Relaxed point defects in ZrOSe (P213)

Each is one defect in a periodic cell, named by the atoms that it adds and removes. Nearby atoms may have rearranged, and its site needn't be the most stable one. Unless it was free, the lattice is the bulk crystal's, which may come from another functional.

Ti in place of one Zr atom (O16Se16TiZr15, charge +2), loosely relaxed in r2SCAN:
48
Lattice="5.8451 -5.8451 -5.8451 5.8451 5.8451 -5.8451 5.8451 -5.8451 5.8451" pbc="T T T"
O 12.548 -0.899 -9.639
Zr 8.323 -0.397 -8.315
O 9.662 -1.983 -7.855
Se 6.802 -1.957 -6.767
Se 12.649 -2.022 -6.781
O 7.911 0.9 -6.71
Se 6.764 3.835 -6.712
Zr 9.275 -3.199 -6.225
Zr 12.177 -5.351 -5.426
Zr 6.321 0.451 -5.396
Ti 6.147 -5.534 -5.203
O 5.005 -3.926 -4.974
O 10.831 -3.76 -4.934
Se 9.716 -0.884 -4.859
O 5 2.01 -4.934
Se 7.804 -3.966 -3.983
Se 13.728 -3.832 -3.877
O 12.607 -6.675 -3.845
O 6.661 -0.924 -3.792
O 12.584 -0.915 -3.839
Se 7.89 1.939 -3.79
Zr 11.307 -8.24 -3.414
Zr 5.373 -2.553 -3.378
Zr 11.251 -2.482 -3.326
Zr 5.387 3.334 -3.336
Zr 8.352 -6.334 -2.484
Zr 8.206 -0.561 -2.498
O 9.695 -7.945 -2.067
Se 4.939 -4.938 -1.957
Se 10.788 -4.941 -1.994
O 3.792 -2.087 -2.043
O 9.62 -2.053 -2.042
Se 4.769 0.92 -1.902
O 1.205 0.877 -1.081
O 7.927 -4.981 -0.907
Se 6.741 -2.03 -0.913
O 8.022 0.824 -0.916
Zr 9.291 -9.233 -0.452
Zr 3.412 -3.387 -0.405
Zr 9.26 -3.408 -0.448
Zr 6.359 -5.377 0.437
Se 9.702 -6.833 0.917
O 5 -3.813 0.939
Se 3.832 -0.901 0.891
Se 9.728 -0.945 0.939
Se 7.906 -3.849 1.99
Zr 8.292 -6.411 3.32
Se 5.346 -4.881 3.874

Ti in place of one Zr atom (O16Se16TiZr15, charge -2, atomic moments summing to 1.7 μB), loosely relaxed in r2SCAN:
48
Lattice="5.8451 -5.8451 -5.8451 5.8451 5.8451 -5.8451 5.8451 -5.8451 5.8451" pbc="T T T"
O 12.588 -0.934 -9.584
Zr 11.259 -2.439 -9.205
O 9.638 -2.059 -7.871
Se 10.768 0.911 -7.849
Se 6.79 3.842 -6.784
Se 12.626 -1.989 -6.749
O 7.906 0.851 -6.729
Zr 9.206 -3.423 -6.274
Zr 9.225 2.462 -6.326
Ti 6.262 -5.435 -5.441
Zr 12.164 -5.399 -5.41
Zr 6.301 0.469 -5.406
O 10.835 -3.821 -4.957
O 4.97 2.058 -4.967
Se 15.534 -6.78 -4.896
Se 9.708 -0.942 -4.902
Se 7.835 -3.854 -3.865
Se 7.85 1.995 -3.868
O 12.544 -6.721 -3.799
Se 13.69 -3.864 -3.846
O 6.736 -0.861 -3.822
Zr 5.411 -2.492 -3.422
Zr 11.246 -2.475 -3.361
Zr 8.273 -6.283 -2.502
Zr 14.158 -6.337 -2.483
Zr 8.328 -0.449 -2.487
Zr 2.483 -0.437 -2.447
O 3.817 -2.054 -2.055
O 9.634 -7.874 -2.05
Se 10.76 -4.908 -1.988
O 9.667 -2.026 -2.021
Se 4.955 0.934 -1.997
Se 12.602 -7.837 -0.933
O 7.881 -4.953 -0.871
Se 6.782 -1.983 -0.942
O 2.114 0.897 -0.937
O 7.915 0.878 -0.886
Zr 9.256 -9.211 -0.428
Zr 9.218 -3.365 -0.437
Zr 6.3 -5.4 0.455
O 10.763 -9.589 0.891
Se 9.701 -6.744 0.938
O 4.972 -3.796 0.851
Se 3.845 -0.935 0.914
Se 7.83 -3.838 1.985
O 6.729 -6.723 2.057
Zr 5.357 -2.472 2.466
Se 4.919 -4.899 3.833

Ti in place of one Zr atom (O16Se16TiZr15, charge -1, atomic moments summing to 0.9 μB), loosely relaxed in r2SCAN:
48
Lattice="5.8451 -5.8451 -5.8451 5.8451 5.8451 -5.8451 5.8451 -5.8451 5.8451" pbc="T T T"
O 12.557 -0.87 -9.643
Zr 11.234 -2.434 -9.222
O 9.627 -2.054 -7.884
Se 10.758 0.919 -7.826
Se 12.617 -1.978 -6.774
Se 6.777 3.867 -6.771
O 7.874 -4.962 -6.726
O 13.746 -4.955 -6.73
O 7.9 0.874 -6.732
Zr 9.191 -3.416 -6.286
Ti 6.284 -5.396 -5.391
Zr 12.155 -5.382 -5.401
Zr 6.307 0.469 -5.4
O 4.989 -3.787 -4.953
O 10.818 -3.802 -4.959
O 4.969 2.052 -4.966
Se 9.701 -0.944 -4.913
Se 7.811 -3.866 -3.88
Se 13.693 -3.843 -3.859
Se 7.844 2.01 -3.866
O 12.557 -6.716 -3.806
O 6.732 -0.859 -3.809
Zr 11.219 -8.314 -3.372
Zr 5.409 -2.48 -3.389
Zr 11.246 -2.469 -3.36
Zr 8.287 -6.284 -2.512
Zr 14.164 -6.306 -2.489
Zr 8.325 -0.443 -2.475
Zr 2.461 -0.436 -2.444
O 3.797 -2.042 -2.051
O 9.633 -7.887 -2.049
Se 10.759 -4.917 -1.985
O 9.644 -2.044 -2.045
Se 4.918 0.928 -1.985
Se 12.608 -7.82 -0.937
O 7.891 -4.958 -0.884
Se 6.781 -1.975 -0.933
Zr 3.376 -3.369 -0.465
Zr 9.274 -9.232 -0.438
Zr 9.225 -3.369 -0.445
Zr 6.308 -5.383 0.452
Se 9.702 -6.771 0.931
O 4.968 -3.796 0.868
Se 3.85 -0.933 0.92
Se 9.703 -0.925 0.923
O 6.725 -6.721 2.041
Se 7.836 -3.837 1.98
Se 4.938 -4.916 3.857

Ti in place of one Zr atom (O36Se36TiZr35), relaxed in r2SCAN:
108
Lattice="0 -5.8451 -11.6902 -11.6902 0 5.8451 -5.8451 11.6902 0" pbc="T T T"
O -0.804 -3.872 -10.827
Se -3.837 -3.853 -9.701
Se -3.854 2.009 -9.697
O -4.98 5.046 -9.714
O -4.962 -0.878 -9.639
Zr -6.297 3.414 -9.255
Zr -6.302 -2.466 -9.214
Zr -3.365 -0.46 -8.315
Zr -9.22 -0.449 -8.31
Zr -9.218 5.394 -8.321
O -7.89 -2.041 -7.881
O -2.034 -2.05 -7.89
O -7.882 3.808 -7.907
Se -6.806 -4.921 -7.829
Se -6.771 0.938 -7.85
Se -6.772 6.77 -7.833
Se -10.764 -1.986 -6.771
Se -4.913 -1.995 -6.773
Se -10.761 3.852 -6.777
Se -4.916 3.858 -6.804
O -9.646 0.883 -6.723
O -3.795 0.876 -6.728
O -9.652 6.723 -6.729
O -9.717 -4.985 -6.642
Zr -8.347 -3.385 -6.293
Zr -2.466 -3.382 -6.3
Zr -14.167 2.47 -6.297
Zr -8.31 2.473 -6.312
Ti -11.223 -5.38 -5.377
Zr -11.233 0.452 -5.386
Zr -5.386 0.458 -5.394
Zr -11.241 6.303 -5.39
Zr -5.384 6.3 -5.391
O -6.738 -3.799 -4.969
O -12.575 2.036 -4.966
O -6.72 2.046 -4.972
O -6.722 7.885 -4.962
Se -13.672 -0.96 -4.927
Se -7.845 -0.926 -4.922
Se -1.988 -0.929 -4.92
Se -13.674 4.919 -4.923
Se -7.835 4.918 -4.92
Se -9.735 -3.887 -3.888
Se -9.693 1.996 -3.852
Se -3.846 1.999 -3.856
Se -9.699 7.842 -3.853
O -10.811 -0.89 -3.795
O -4.965 -0.873 -3.8
O -10.807 4.968 -3.798
O -4.962 4.962 -3.8
Zr -12.137 -2.5 -3.387
Zr -6.303 -2.465 -3.385
Zr -12.142 3.376 -3.381
Zr -6.299 3.377 -3.375
Zr -6.299 9.22 -3.371
Zr -9.228 -0.452 -2.468
Zr -3.37 -0.452 -2.471
Zr -15.073 5.401 -2.5
Zr -9.222 5.389 -2.467
Zr -3.372 5.381 -2.465
O -7.904 -2.054 -2.06
O -13.731 3.81 -2.051
Se -12.614 0.924 -1.994
Se -6.778 0.926 -1.993
O -7.885 3.802 -2.039
Se -12.624 6.775 -2.001
Se -6.773 6.772 -1.99
O -7.894 9.642 -2.049
Se -10.763 -2.003 -0.93
O -9.648 0.877 -0.87
O -3.796 0.877 -0.885
Se -10.76 3.849 -0.925
Se -4.905 3.84 -0.924
O -15.488 6.723 -0.888
O -9.647 6.723 -0.878
O -3.804 6.72 -0.874
Se -10.764 9.697 -0.93
Zr -2.431 2.435 -0.454
Zr -14.155 2.472 -0.464
Zr -14.16 8.312 -0.456
Zr -8.315 8.318 -0.455
Zr -8.315 2.468 -0.449
Zr -11.234 0.451 0.465
Zr -5.387 0.458 0.453
Zr -11.236 6.302 0.458
Zr -5.391 6.302 0.461
Se -7.847 -0.924 0.932
O -12.57 2.037 0.882
O -6.722 2.044 0.885
Se -13.683 4.916 0.926
Se -7.836 4.918 0.929
O -12.57 7.89 0.878
O -6.73 7.892 0.878
Se -7.812 10.798 0.903
Se -9.698 1.988 2.017
O -10.81 4.969 2.049
Se -15.541 7.837 2.002
Se -9.698 7.848 1.992
O -10.812 10.817 2.044
O -10.808 -0.887 2.053
Zr -12.14 3.372 2.472
Zr -12.155 9.228 2.469
Zr -9.252 -0.454 3.416
O -13.726 3.784 3.804
O -13.749 9.651 3.806
Se -12.584 0.906 3.879
Se -12.622 6.773 3.853
Se -16.627 9.718 4.953
